Relaxed point defects in LaNaSe2 (C2/m)

Each is one defect in a periodic cell, named by the atoms that it adds and removes. Nearby atoms may have rearranged, and its site needn't be the most stable one. Unless it was free, the lattice is the bulk crystal's, which may come from another functional.

As in place of one Se atom (AsLa15Na15Se29, charge +1), loosely relaxed in r2SCAN:
60
Lattice="-1.7402 6.0384 8.5604 9.2601 -3.0192 8.571 11.0003 9.0576 0.0106" pbc="T T T"
Na 4.271 3.164 0.835
Se 8.572 6.025 1.697
Se 1.646 3.086 2.694
La 12.54 9.033 3.174
Se 5.941 2.933 3.426
Na 5.948 6.027 3.375
Na 10.12 5.991 4.316
Se 9.994 9.046 4.471
Se 3.434 6.074 5.033
Na 3.446 3.02 5.164
Na 14.439 6.021 5.225
Se 14.392 9.036 5.297
La 7.464 2.985 5.91
Se 7.676 6.02 6.04
La 7.351 9.073 5.982
Se 7.733 -0.006 6.124
La 0.898 5.996 6.252
La 12.01 3.025 6.794
Se 11.763 6.055 6.914
Se 11.792 12.063 6.861
La 12.028 9.037 7.027
Na 5.192 6.028 7.537
Se 5.095 3.049 7.666
Se 16.286 6.025 7.775
Se 5.064 8.999 7.79
Na 16.099 9.03 7.785
Se 9.3 2.999 8.539
La 9.494 -0.082 8.617
La 9.27 6.024 8.565
Se 9.276 9.039 8.614
La 9.349 12.069 8.614
As 9.28 15.067 8.579
Se 0.656 6.28 9.051
Se 13.467 3.048 9.343
Na 13.57 6.039 9.434
Na 13.507 11.95 9.42
Se 13.44 9.038 9.512
Se 6.876 -0.007 10.218
La 6.509 2.984 10.202
Se 6.75 6.026 10.19
La 6.556 9.06 10.311
La 17.556 6.05 10.382
La 11.202 3.043 11.082
Se 10.9 6.039 11.058
Se 10.93 12.091 11.173
La 11.101 9.044 11.28
Se 4.19 3.079 11.95
Se 15.206 6.043 12.035
Na 15.17 9.068 12.009
Na 4.33 6.029 12.25
Se 8.311 3.042 12.642
Na 8.38 6.08 12.778
Se 8.397 9.057 12.843
Na 19.31 9.058 12.856
Na 12.671 6.073 13.719
Se 12.639 9.085 13.713
La 16.725 12.078 14.431
Se 16.925 9.057 14.677
Se 10.074 6.072 15.284
Na 14.32 9.062 16.305

As in place of one Se atom (AsLa15Na15Se29, charge +3), loosely relaxed in r2SCAN:
60
Lattice="-1.7402 6.0384 8.5604 9.2601 -3.0192 8.571 11.0003 9.0576 0.0106" pbc="T T T"
Na 4.351 3.194 0.875
Se 8.599 6.037 1.704
Se 1.672 3.025 2.617
La 12.538 8.995 3.171
Se 5.934 2.933 3.42
Na 5.944 6.02 3.384
Na 10.116 5.995 4.348
Se 10.002 9.057 4.49
Se 3.417 6.026 5.019
Na 3.475 2.99 5.167
Na 14.457 6.02 5.239
Se 14.388 9.033 5.301
La 7.448 3.018 5.891
Se 7.671 6.033 6.046
La 7.339 9.065 5.982
Se 7.719 -0.018 6.105
La 0.879 5.95 6.246
La 12.003 3.054 6.796
Se 11.778 6.052 6.916
Se 11.804 12.077 6.883
La 12.032 9.031 7.045
Na 5.175 6.012 7.533
Se 5.092 3.047 7.663
Se 16.305 6.015 7.782
Se 5.062 8.994 7.791
Na 16.08 9.039 7.775
Se 9.287 3.015 8.533
La 9.368 0.009 8.595
As -1.572 6.04 8.593
La 9.267 6.033 8.563
Se 9.271 9.05 8.622
La 9.344 12.044 8.608
Se 0.7 6.459 9.051
Se 13.467 3.043 9.337
Na 13.585 6.037 9.43
Na 13.563 11.949 9.421
Se 13.446 9.04 9.521
Se 6.852 -0.016 10.221
La 6.484 3.01 10.19
Se 6.745 6.029 10.182
La 6.545 9.046 10.327
La 17.542 6.048 10.42
La 11.201 3.058 11.058
Se 10.9 6.029 11.083
Se 10.956 12.11 11.132
La 11.104 9.038 11.289
Se 4.179 3.072 11.951
Se 15.192 6.037 12.035
Na 15.147 9.066 12.024
Na 4.288 6.03 12.218
Se 8.33 3.014 12.613
Na 8.344 6.06 12.754
Se 8.407 9.044 12.854
Na 19.287 9.039 12.85
Na 12.684 6.049 13.73
Se 12.626 9.068 13.726
La 5.723 3.024 14.379
Se 16.932 9.077 14.69
Se 10.052 6.01 15.349
Na 14.302 9.054 16.283

As in place of one Se atom (AsLa15Na15Se29, charge +2, atomic moments summing to 0.6 μB), loosely relaxed in r2SCAN:
60
Lattice="-1.7402 6.0384 8.5604 9.2601 -3.0192 8.571 11.0003 9.0576 0.0106" pbc="T T T"
Na 4.332 3.185 0.862
Se 8.594 6.036 1.701
Se 1.663 3.043 2.646
La 12.543 9.001 3.182
Se 5.941 2.938 3.428
Na 5.95 6.028 3.377
Na 10.12 5.995 4.327
Se 10.001 9.054 4.483
Se 3.426 6.05 5.021
Na 3.464 3.001 5.165
Na 14.455 6.024 5.236
Se 14.391 9.036 5.296
La 7.457 3.006 5.908
Se 7.678 6.031 6.042
La 7.343 9.072 5.982
Se 7.733 -0.012 6.116
La 0.895 5.958 6.249
La 12.013 3.048 6.794
Se 11.767 6.055 6.914
Se 11.805 12.08 6.889
La 12.048 9.034 7.03
Na 5.192 6.027 7.536
Se 5.097 3.047 7.665
Se 16.311 6.025 7.783
Se 5.066 9.005 7.789
Na 16.089 9.032 7.783
Se 9.304 3.009 8.533
La 9.405 -0.01 8.605
As -1.592 6.038 8.595
La 9.264 6.022 8.571
Se 9.285 9.045 8.616
La 9.338 12.054 8.612
Se 0.737 6.395 9.061
Se 13.469 3.046 9.337
Na 13.582 6.042 9.43
Na 13.549 11.935 9.434
Se 13.442 9.036 9.52
Se 6.866 -0.012 10.223
La 6.509 3.006 10.192
Se 6.75 6.032 10.191
La 6.552 9.053 10.317
La 17.549 6.047 10.402
La 11.206 3.061 11.068
Se 10.906 6.04 11.071
Se 10.953 12.108 11.141
La 11.111 9.042 11.293
Se 4.197 3.076 11.958
Se 15.204 6.044 12.032
Na 15.162 9.068 12.023
Na 4.32 6.031 12.242
Se 8.328 3.026 12.63
Na 8.37 6.068 12.767
Se 8.406 9.049 12.852
Na 19.304 9.045 12.855
Na 12.679 6.063 13.722
Se 12.636 9.079 13.724
La 16.723 12.075 14.414
Se 16.939 9.07 14.687
Se 10.065 6.026 15.334
Na 14.32 9.065 16.299
